Relaxed structures: amorphous Ga8Te56S36

A learned potential made each cell by melting and quenching, and DFT then relaxed it at 0 K.

A cell of the glass, with its volume free (8 Ga, 36 S and 56 Te atoms), relaxed in r2SCAN+rVV10:
100
Lattice="14.6019 0 0 0 14.6019 0 0 0 14.6019" pbc="T T T"
Te 13.514 5.461 0.037
S 13.28 0.298 0.382
Te 6.588 3.074 0.371
Te 2.361 11.811 0.509
S 1.337 5.908 0.655
Te 4.886 10.442 0.842
Te 2.41 3.778 0.924
Te 13.023 8.058 1.259
Te 5.936 13.892 1.256
Te 9.566 12.83 1.564
Te 3.257 14.363 1.745
Te 12.852 11.554 1.878
Te 12.672 3.703 2.09
Te 4.878 7.94 2.053
Te 8.472 2.476 2.276
Te 4.444 4.523 2.737
Te 0.811 11.194 2.814
Te 10.354 6.723 2.918
Te 8.325 10.832 3.125
S 11.273 0.679 3.292
Te 1.982 8.086 3.671
Te 6.815 0.889 3.864
Te 13.844 7.539 3.885
Te 0.014 4.326 3.952
Te 10.554 9.361 3.991
Te 12.661 13.598 4.032
Te 6.637 8.287 4.32
Te 0.661 1.563 4.368
Te 3.333 1.087 4.647
Te 3.072 5.71 4.852
Te 4.148 11.338 5.033
Te 9.63 5.175 5.1
Te 6.837 4.933 5.263
S 5.795 12.963 5.326
S 11.251 12.374 5.544
S 2.131 11.913 6.157
Te 9.938 1.277 6.25
Te 9.178 8.172 6.434
Te 6.797 2.307 6.499
Te 5.223 9.079 6.603
Te 3.99 2.836 6.799
Te 12.016 2.939 6.856
S 12.827 9.755 7.298
Te 13.121 12.253 7.275
Te 13.819 1.015 7.633
S 13.319 6.144 7.586
S 1.709 8.431 7.592
S 9.189 10.332 7.571
Te 1.085 6.163 7.917
Te 6.958 6.786 8.074
Te 6.13 13.882 8.255
Ga 2.548 12.146 8.426
S 8.623 13.555 8.431
S 9.522 0.768 8.629
Ga 0.096 9.521 8.742
Ga 11.03 9.788 8.828
S 3.174 14.31 8.776
S 4.173 10.702 9.007
S 0.467 11.661 9.315
S 10.545 7.614 9.484
S 1.435 3.306 9.646
Te 8.953 4.941 9.653
Ga 12.573 6.678 9.711
S 7.329 3.158 9.919
Te 5.234 4.396 10.009
Te 12.634 0.484 10.157
S 6.651 7.925 10.191
Te 7.458 10.309 10.286
S 14.061 8.23 10.532
S 6.12 0.043 10.627
S 11.438 11.122 10.577
Te 2.053 5.409 10.651
S 0.272 14.525 10.843
S 12.873 4.796 10.989
Ga 3.835 14.328 10.961
Ga 3.914 10.7 11.249
Ga 1.147 1.912 11.429
Te 10.878 3.677 11.65
S 2.61 8.851 11.66
Ga 12.694 9.692 11.755
S 9.2 0.232 11.852
Te 9.333 8.053 12.139
S 6.007 10.304 12.203
S 3.111 12.571 12.205
Te 7.585 12.879 12.163
S 3.188 1.457 12.345
Te 4.173 4.114 12.641
S 14.227 10.831 13.013
S 11.6 8.144 13.05
Te 12.294 13.694 13.108
S 14.459 2.821 13.157
S 10.245 0.455 13.543
S 4.885 6.454 13.476
Te 1.236 9.128 13.584
Te 7.255 6.077 13.76
Te 9.55 11.374 13.796
S 6.499 0.776 14.071
Te 10.453 4.663 14.239
S 0.357 1.263 14.416
Te 8.131 8.821 14.575

A cell of the glass, with its volume free (8 Ga, 36 S and 56 Te atoms), relaxed in r2SCAN+rVV10:
100
Lattice="14.5794 0 0 0 14.5794 0 0 0 14.5794" pbc="T T T"
Te 5.375 1.948 0.141
Te 9.662 0.404 0.349
S 8.563 9.683 0.297
Ga 3 4.697 0.43
S 0.455 13.16 0.405
Ga 6.291 5.653 0.475
Ga 9.208 7.517 0.508
S 12.316 8.765 0.572
S 1.01 8.597 0.881
S 3.212 2.428 1.063
Te 12.413 3.974 1.326
S 6.163 7.727 1.253
S 2.809 9.293 1.61
Te 0.028 0.518 1.706
Te 5.714 12.036 1.667
S 6.661 3.855 1.866
Te 7.185 0.398 2.014
Te 14.107 11.405 2.009
Ga 4.236 7.551 2.363
S 3.057 5.662 2.489
S 9.722 6.596 2.555
Te 9.926 11.703 2.842
Te 12.395 8.944 3.071
Te 12.296 13.221 3.104
Te 11.036 2.496 3.204
Te 3.14 13.466 3.33
S 0.299 3.2 3.554
Te 0.229 7.57 3.65
Te 5.397 4.205 4.019
Te 5.196 0.576 4.308
Te 8.24 6.603 4.425
S 4.864 8.205 4.465
Te 5.929 11.119 4.468
S 1.854 2.521 4.654
S 6.805 13.33 5.006
Te 1.416 0.126 5.215
Te 10.936 4.919 5.256
S 8.505 8.77 5.422
Te 13.192 3.257 5.486
Te 7.217 2.693 5.61
Te 1.483 11.355 5.583
Te 9.718 11.985 5.608
Te 2.866 7.796 5.762
S 10.759 0.965 6.234
Te 10.773 9.418 6.328
Te 14.238 7.207 6.42
Te 3.434 5.121 6.518
S 13.951 10.297 6.476
S 0.099 4.777 6.724
Te 12.402 13.923 6.791
Te 5.339 10.546 7.348
Te 4.829 2.151 7.601
Te 11.398 6.526 7.647
Te 3.18 12.197 7.58
Te 8.88 0.285 7.745
Te 5.586 6.179 7.922
Te 9.007 5.345 8.585
S 10.823 10.507 8.594
Te 2.008 1.984 8.763
Ga 14.208 10.468 8.786
S 11.941 2.818 8.98
Te 13.1 0.72 9.208
S 14.557 12.682 9.239
S 1.358 9.139 9.276
Te 6.352 13.949 9.517
Te 5.871 3.778 9.562
S 12.25 9.572 9.666
Te 9.607 2.29 10.023
S 0.95 5.702 9.974
Te 8.455 7.635 10.089
Te 4.032 7.24 10.209
Te 5.6 10.073 10.315
S 7.374 11.918 10.377
Te 10.909 13.924 10.772
Te 1.889 3.703 10.962
Te 13.352 5.977 10.996
S 3.813 11.41 11.089
Te 2.977 0.512 11.183
Ga 1.968 9.918 11.281
Te 7.074 1.211 11.491
Ga 14.508 12.791 11.508
Te 6.398 6.562 11.658
S 0.764 0.288 12.08
Te 10.953 3.544 12.328
S 13.903 7.927 12.259
S 3.003 8.219 12.516
S 12.451 13.307 12.515
S 0.599 11.013 12.672
Te 8.88 13.046 12.998
Ga 1.138 7.236 13.465
S 4.743 4.946 13.56
S 5.673 12.751 13.627
S 8.242 5.819 13.783
S 1.073 5.029 13.874
Te 3.806 14.194 13.986
Te 10.508 10.955 14.07
Te 8.944 3.185 14.165
Te 13.228 1.916 14.272
Te 4.133 10.642 14.356
S 11.393 7.117 14.456

A cell of the glass, with its volume free (8 Ga, 36 S and 56 Te atoms), relaxed in r2SCAN+rVV10:
100
Lattice="14.5686 0 0 0 14.5686 0 0 0 14.5686" pbc="T T T"
Te 13.296 1.735 0.192
S 12.772 4.093 0.248
Te 7.375 5.253 0.203
Te 1.626 9.829 0.263
Te 2.478 13.035 0.307
S 4.464 7.445 0.377
Te 0.857 7.168 0.698
Te 12.678 7.341 0.707
Te 7.33 0.952 1.136
S 10.947 1.248 1.086
S 5.012 1.526 1.058
Te 10.244 3.531 1.24
Te 7.771 8.84 1.598
Te 9.608 11.139 2.012
Te 4.749 12.932 1.999
S 5.359 7.43 2.109
Te 12.923 13.311 2.125
Te 2.109 3.859 2.326
S 8.196 2.674 2.561
Te 4.975 3.662 2.781
Te 1.375 10.796 2.936
Te 13.473 3.898 2.999
Te 12.305 6.507 3.303
Te 13.218 10.777 3.306
Te 1.937 0.387 3.512
Te 4.707 10.591 3.462
Te 7.577 13.354 3.89
S 8.119 6.42 4.128
Te 13.823 0.208 4.253
Te 2.038 7.26 4.528
S 5.836 0.41 4.655
S 4.536 5.306 4.69
S 10.945 9.129 5.158
S 11.214 13.071 5.306
Te 10.358 3.695 5.393
S 14.065 3.823 5.438
Te 14.072 8.206 5.375
Te 9.606 0.402 5.48
Te 1.883 4.199 5.512
Ga 9.646 7.269 5.54
Ga 6.413 6.227 5.618
Te 6.853 2.288 5.738
Te 2.765 1.439 5.906
Te 4.152 11.812 5.943
Te 1.334 12.034 5.93
S 5.652 8.408 5.951
Te 7.402 11.45 6.017
S 11.217 5.758 6.275
Te 3.455 8.442 6.87
S 11.895 12.637 7.181
S 8.653 8.345 7.348
Ga 10.739 9.371 7.435
Te 11.117 1.999 7.471
Te 0.452 9.922 7.453
S 6.752 5.271 7.664
S 10.526 11.517 8.229
Te 0.16 1.003 8.252
Te 5.714 2.098 8.298
Te 7.661 12.887 8.338
Te 3.533 6.118 8.586
Te 5.108 13.999 8.594
S 12.321 8.314 8.685
Ga 8.074 6.71 8.825
S 9.174 1.912 8.87
S 13.718 4.554 8.968
S 9.951 5.578 9.653
Te 1.154 6.799 9.769
S 13.922 12.236 9.83
S 13.019 1.28 9.983
Te 4.792 10.182 9.985
Te 2.105 0.841 10.154
Ga 11.364 7.218 10.416
Te 3.335 3.298 10.537
S 7.187 7.91 10.566
Te 8.813 9.679 10.675
Te 2.724 11.778 10.741
Te 12.806 10.402 10.924
Ga 9.693 1.2 11.009
S 6.987 4.136 11.043
Ga 12.743 13.82 10.967
Te 13.341 4.099 11.156
S 10.516 13.647 11.248
S 4.107 8.253 11.487
Ga 9.126 4.66 11.633
S 2.149 8.326 11.638
S 7.521 0.617 11.659
S 12.967 6.387 11.855
S 10.506 8.614 12.033
S 10.511 2.947 12.217
Te 1.724 4.715 12.341
Te 3.95 13.543 12.549
Te 6.679 2.559 12.816
S 13.847 13.576 13.046
S 9.019 6.216 13.342
Te 7.265 12.414 13.407
Te 13.144 11.386 13.603
S 5.359 5.927 13.661
Te 6.67 9.743 13.814
Te 9.997 12.415 14.113
Te 1.784 2.629 14.292

A cell of the glass, with its volume free (8 Ga, 36 S and 56 Te atoms), relaxed in r2SCAN+rVV10:
100
Lattice="14.6304 0 0 0 14.6304 0 0 0 14.6304" pbc="T T T"
S 2.373 7.615 0.14
S 0.118 12.057 0.115
Te 4.511 14.406 0.101
S 11.363 0.199 0.412
S 2.456 3.074 0.437
Te 13.732 0.651 0.545
Ga 7.819 4.274 0.48
Te 4.417 8.813 0.511
Te 14.5 4.874 0.577
Te 9.961 8.256 0.865
Te 7.935 10.186 0.913
S 3.475 10.926 1.092
S 6.169 12.889 1.28
Ga 4.498 3.426 1.419
Te 8.128 14.275 1.432
S 2.656 14.084 1.516
S 4.879 5.644 1.855
Te 12.112 5.768 1.921
Te 1.153 7.312 2.264
Te 11.853 12.497 2.439
S 7.983 4.008 2.73
Te 13.609 2.173 2.904
S 4.968 1.927 3.082
Te 9.785 2.315 3.118
Te 6.853 9.462 3.33
Te 3.027 10.601 3.5
Te 2.919 0.879 3.59
Te 3.484 6.311 3.638
Te 9.344 6.401 3.907
Te 13.109 10.68 4.082
Te 0.922 12.165 4.066
Te 7.951 0.391 4.179
Te 12.062 0.138 4.264
Te 13.575 5.879 4.266
Te 10.239 8.805 5.148
Te 7.556 11.418 5.143
Te 5.403 13.226 5.066
Te 2.221 3.906 5.209
S 6.113 4.77 5.526
Te 9.874 4.331 5.764
Te 10.554 12.61 6.043
S 0.019 8.638 6.216
Te 6.051 2.479 6.254
Te 12.922 2.847 6.301
Te 0.977 1.726 6.715
S 5.079 8.049 6.68
Te 12.352 7.709 6.759
S 2.586 5.485 7.037
S 14.233 13.332 7.05
Ga 4.896 5.763 7.137
S 8.79 13.929 7.132
Te 0.864 10.408 7.674
S 7.715 2.44 7.97
Te 9.758 6.076 7.974
Te 6.888 8.932 7.956
Te 5.461 12.819 8.01
Te 2.709 13.17 8.083
Te 12.295 13.427 8.277
Te 11.75 1.601 8.514
Te 13.677 5.256 8.674
Te 11.554 9.704 8.758
Te 2.058 2.616 9.085
Te 2.694 8.812 9.092
S 9.139 13.727 9.146
S 5.744 5.511 9.237
S 11.344 4.791 9.292
Ga 6.643 3.473 9.673
Te 8.672 11.501 10.018
Te 2.154 0.058 10.278
Te 5.635 9.024 10.481
Te 13.671 9.375 10.527
Te 3.311 5.651 10.587
S 5.356 2.036 10.836
S 8.493 4.011 10.98
S 9.045 7.563 11.009
Te 5.838 11.895 11.029
S 10.963 1.234 11.503
Te 13.855 5.501 11.513
S 7.869 9.021 11.75
Te 2.23 9.597 11.743
S 3.158 11.781 11.786
S 1.33 6.488 11.964
S 12.188 12.436 12.072
Te 7.196 0.201 12.228
Ga 9.029 2.147 12.178
S 4.66 5.501 12.549
Ga 8.765 5.839 12.474
Te 14.459 13.059 12.463
Te 12.45 7.923 12.555
Ga 4.823 3.261 12.661
Ga 10.864 14.113 12.908
S 2.959 2.075 13.336
Te 13.738 2.837 13.42
S 10.696 4.927 13.373
S 8.77 13.263 13.386
S 9.756 3.272 14.195
S 7.454 6.292 14.237
Te 11.624 10.238 14.343
S 6.14 2.818 14.53
S 14.163 10.173 14.537

A cell of the glass, with its volume free (8 Ga, 36 S and 56 Te atoms), relaxed in r2SCAN+rVV10:
100
Lattice="14.6625 0 0 0 14.6625 0 0 0 14.6625" pbc="T T T"
S 14.336 12.16 0.107
S 7.456 0.444 0.156
Ga 5.22 0.737 0.279
S 4.516 2.906 0.303
Te 10.597 5.386 0.312
S 1.422 0.966 0.652
Te 10.743 12.533 0.796
Te 7.119 6.211 0.872
Te 12.192 3.269 1.109
S 13.227 12.986 1.521
Te 14.614 4.561 1.58
Te 2.144 10.8 2.035
Ga 5.498 12.233 2.015
S 4.335 14.23 2.093
Te 0.953 8.223 2.162
S 11.65 8.866 2.231
S 10.393 14.555 2.188
Te 7.053 3.76 2.309
Te 5.355 7.729 2.334
Ga 8.074 14.492 2.253
Te 9.768 10.225 2.501
S 7.524 12.417 2.984
S 4.191 10.771 3.285
Te 9.842 6.313 3.437
Te 13.801 1.395 3.75
S 7.391 1.353 3.811
S 9.038 4.081 3.763
S 3.656 2.302 3.934
Ga 5.228 0.674 3.981
Te 0.499 11.932 4.106
Te 13.063 3.998 4.622
Te 12.064 14.133 4.658
Te 4.524 4.277 5.015
Te 1.149 4.545 4.997
Te 6.9 9.579 4.988
Te 13.266 8.192 5.22
Te 1.368 8.223 5.606
S 9.492 6.983 5.801
Te 5.218 13.747 6.044
Te 7.044 7.102 6.196
Te 1.919 10.946 6.221
S 10.428 10.957 6.425
S 13.913 13.708 6.379
Te 8.114 11.542 6.579
Te 2.529 14.151 6.562
Te 9.477 0.323 6.678
S 4.153 7.055 6.855
Te 10.367 4.401 7.006
Te 11.682 1.888 7.448
Te 4.034 2.871 7.398
Te 1.319 5.345 7.666
Te 12.537 7.418 7.733
Te 7.883 3.973 8.061
Te 13.65 12.669 8.532
Te 0.149 2.98 8.622
Ga 10.581 10.212 8.586
S 12.77 9.533 8.832
Te 8.036 0.933 8.917
S 9.294 8.335 8.97
Te 4.449 7.63 9.11
S 4.962 4.053 9.175
Te 2.646 13.575 9.276
S 7.541 9.199 9.548
S 4.708 0.129 9.607
S 13.801 0.077 9.773
Te 7.908 12.696 9.816
Te 1.728 9.507 9.889
Te 11.486 0.885 10.182
S 10.117 11.832 10.157
Te 3.14 5.515 10.401
Te 0.586 7.2 10.781
Te 11.693 5.14 11.106
Te 7.78 5.771 11.103
S 5.161 11.28 11.078
Te 14.122 3.861 11.168
Ga 4.39 1.245 11.556
Te 9.797 3.183 11.605
S 14.321 11.279 11.574
S 2.482 2.383 11.805
Te 6.856 8.415 11.804
S 6.452 2.274 11.859
S 12.513 10.511 11.882
Te 3.058 10.661 12.131
S 7.822 13.651 12.059
Ga 5.87 12.718 12.747
Te 5.914 4.414 12.81
Te 14.353 13.856 12.77
Te 11.621 14.065 12.836
S 4.2 14.244 13.207
S 10.439 8.54 13.632
S 2.963 6.924 13.881
Te 0.792 8.047 14.04
Ga 2.396 2.638 14.069
S 1.011 4.45 14.092
Te 12.371 9.8 14.336
S 14.262 1.062 14.417
Te 8.946 3.164 14.481
Te 4.417 8.754 14.499
Te 8.556 9.88 14.452
S 5.902 11.386 14.61

A cell of the glass, with its volume free (8 Ga, 36 S and 56 Te atoms), relaxed in r2SCAN+rVV10:
100
Lattice="14.55 0 0 0 14.55 0 0 0 14.55" pbc="T T T"
S 11.796 0.145 0.03
Te 9.388 0.165 0.087
Te 6.003 2.261 0.554
S 2.488 7.928 0.739
S 0.892 1.989 0.924
Te 6.716 12.325 1.202
Ga 1.285 4.173 1.273
S 13.867 5.274 1.407
Te 6.323 4.832 1.648
S 12.393 10.679 1.581
Te 9.107 4.919 2.106
Te 2.212 13.717 2.107
Te 1.598 10.981 2.192
Te 10.022 10.653 2.288
Te 12.531 14.009 2.264
Te 6.181 8.141 2.464
S 2.96 4.676 2.683
Ga 2.739 6.899 2.818
S 4.443 13.993 2.813
Ga 13.718 6.142 3.442
Te 12.352 1.883 3.494
S 11.603 7.129 3.501
Te 8.579 1.951 3.609
S 0.757 7.762 3.77
S 8.612 13.98 3.757
Te 7.108 10.325 4.024
S 4.399 7.837 4.065
Te 0.407 2.095 4.551
Te 11.655 9.484 4.585
Te 0.912 13.963 4.591
Te 5.406 2.023 4.915
S 13.384 4.642 5.108
Te 10.888 5.323 5.228
Te 4.608 12.511 5.242
S 8.662 6.875 5.286
S 1.131 10.713 5.436
Te 5.989 4.612 5.561
Te 12.332 12.102 5.909
Te 7.963 13.119 5.894
Ga 1.05 8.507 5.969
Te 9.721 2.63 6.056
S 3.385 1.675 6.309
Te 6.783 9.241 6.624
Te 2.34 5.223 6.739
Te 9.976 8.267 6.66
S 2.793 7.59 7.059
Te 10.448 13.659 7.164
Te 13.119 1.495 7.319
S 13.712 8.259 7.32
Te 4.605 10.746 7.523
Te 4.01 14.22 7.484
Te 1.372 11.732 7.591
Te 7.315 4.223 7.958
Te 14.469 4.726 8.003
S 0.602 0.644 8.219
Te 13.453 10.364 8.427
Te 7.262 1.096 8.881
Te 10.996 4.327 9.115
Te 4.975 4.344 9.561
Te 11.737 1.773 9.75
Te 8.416 7.714 9.725
S 6.729 13.298 9.733
Te 8.696 11.216 9.889
S 3.509 1.402 10.009
Ga 1.267 1.868 10.043
S 5.171 6.687 9.98
S 13.19 12.933 10.113
S 0.6 4.033 10.193
Te 10.621 9.208 10.49
Te 2.63 6.992 10.62
S 2.265 12.665 10.585
S 0.091 7.553 10.768
S 14.411 9.54 10.844
Te 2.997 9.776 10.884
S 9.97 13.095 11.017
Te 8.296 2.266 11.122
S 5.384 9.726 11.225
Ga 3.783 14.186 11.444
S 11.747 12.356 11.549
Te 11.685 5.598 11.594
Ga 0.393 13.347 11.634
S 5.978 13.492 11.608
S 0.241 1.064 11.976
Te 7.66 6.552 12.275
Te 5.875 3.088 12.365
S 2.825 3.512 12.589
Te 11.91 3.417 13.22
Ga 1.927 1.571 13.545
S 1.76 4.972 13.588
Te 5.746 9.186 13.592
S 14.422 12.441 13.655
S 3.479 14.52 13.655
Te 3.755 6.583 13.823
Te 9.027 8.115 14.046
Te 12.69 9.605 13.974
Te 1.633 10.811 14.001
Te 9.362 3.319 14.322
Te 9.05 11.864 14.259
S 4.92 11.387 14.392
Te 11.633 7.148 14.499
